Relaxed crystal structures

FeCrF6 (Fm-3m), relaxed in r2SCAN+U:
{"group": "Fm-3m", "cell": {"a": 7.665}, "sites": [["Fe", "4a", 0, 0, 0], ["Cr", "4b", 0.5, 0.5, 0.5], ["F", "24e", 0.2515, 0, 0]]}

MnFeF4 (P2/m), relaxed in r2SCAN+U:
{"group": "P2/m", "cell": {"a": 10.399, "b": 3.314, "c": 4.589, "beta": 104.6}, "sites": [["Fe", "1a", 0, 0, 0], ["Fe", "1g", 0.5, 0, 0.5], ["Mn", "2n", 0.2542, 0.5, 0.8614], ["F", "2m", 0.1292, 0, 0.704], ["F", "2n", 0.8799, 0.5, 0.8384], ["F", "2n", 0.3948, 0.5, 0.6122], ["F", "2m", 0.6349, 0, 0.8986]]}

MnFeF4 (Pm), relaxed in r2SCAN+U:
{"group": "Pm", "cell": {"a": 10.588, "b": 3.379, "c": 4.187, "beta": 103.32}, "sites": [["Mn", "1a", 0.998, 0, 0], ["Fe", "1a", 0.481, 0, 0.3013], ["Mn", "1b", 0.2267, 0.5, 0.658], ["Fe", "1b", 0.7255, 0.5, -0.0555], ["F", "1a", 0.0893, 0, 0.5554], ["F", "1a", 0.8267, 0, 0.1858], ["F", "1b", 0.8903, 0.5, 0.7712], ["F", "1b", 0.1348, 0.5, 0.0987], ["F", "1b", 0.3895, 0.5, 0.4554], ["F", "1b", 0.5708, 0.5, 0.1376], ["F", "1a", 0.6354, 0, 0.6757], ["F", "1a", 0.3286, 0, -0.0897]]}

MnFeF4 (P2/m), relaxed in r2SCAN+U:
{"group": "P2/m", "cell": {"a": 4.486, "b": 3.344, "c": 10.227, "beta": 100.56}, "sites": [["Mn", "2m", 0.3923, 0, 0.2524], ["Fe", "1b", 0, 0.5, 0], ["Fe", "1f", 0, 0.5, 0.5], ["F", "2m", 0.048, 0, 0.8761], ["F", "2m", 0.2172, 0, 0.6049], ["F", "2n", 0.2676, 0.5, 0.3638], ["F", "2n", 0.4163, 0.5, 0.1238]]}

FeF2 (Pbca), relaxed in r2SCAN+U:
{"group": "Pbca", "cell": {"a": 5.074, "b": 5.201, "c": 5.132}, "sites": [["Fe", "4a", 0, 0, 0], ["F", "8c", 0.1676, 0.1555, 0.3478]]}

NiFe2F6 (P42/mnm), relaxed in r2SCAN+U:
{"group": "P4_2/mnm", "cell": {"a": 4.695, "c": 9.698}, "sites": [["Ni", "2a", 0, 0, 0], ["Fe", "4e", 0, 0, 0.3337], ["F", "4f", 0.2982, 0.2982, 0], ["F", "8j", 0.3034, 0.3034, 0.3389]]}

NiFe2F6 (Cmmm), relaxed in r2SCAN+U:
{"group": "Cmmm", "cell": {"a": 6.655, "b": 6.636, "c": 9.686}, "sites": [["Fe", "2a", 0, 0, 0], ["Ni", "4k", 0, 0, 0.3364], ["Fe", "2c", 0.5, 0, 0.5], ["Fe", "4l", 0, 0.5, 0.1702], ["F", "4g", 0.2999, 0, 0], ["F", "8o", 0.2971, 0, 0.3352], ["F", "4j", 0, 0.1938, 0.5], ["F", "8n", 0, 0.196, 0.1742]]}

Mn2FeF6 (P42/mnm), relaxed in r2SCAN+U:
{"group": "P4_2/mnm", "cell": {"a": 4.827, "c": 9.953}, "sites": [["Fe", "2a", 0, 0, 0], ["Mn", "4e", 0, 0, 0.3331], ["F", "4f", 0.2975, 0.2975, 0], ["F", "8j", 0.3058, 0.3058, 0.3345]]}

Mn2FeF6 (Cmmm), relaxed in r2SCAN+U:
{"group": "Cmmm", "cell": {"a": 6.807, "b": 6.838, "c": 9.962}, "sites": [["Mn", "2a", 0, 0, 0], ["Fe", "4k", 0, 0, 0.3345], ["Mn", "2c", 0.5, 0, 0.5], ["Mn", "4l", 0, 0.5, 0.1678], ["F", "4g", 0.3061, 0, 0], ["F", "8o", 0.2979, 0, 0.3342], ["F", "4j", 0, 0.1938, 0.5], ["F", "8n", 0, 0.1942, 0.1687]]}
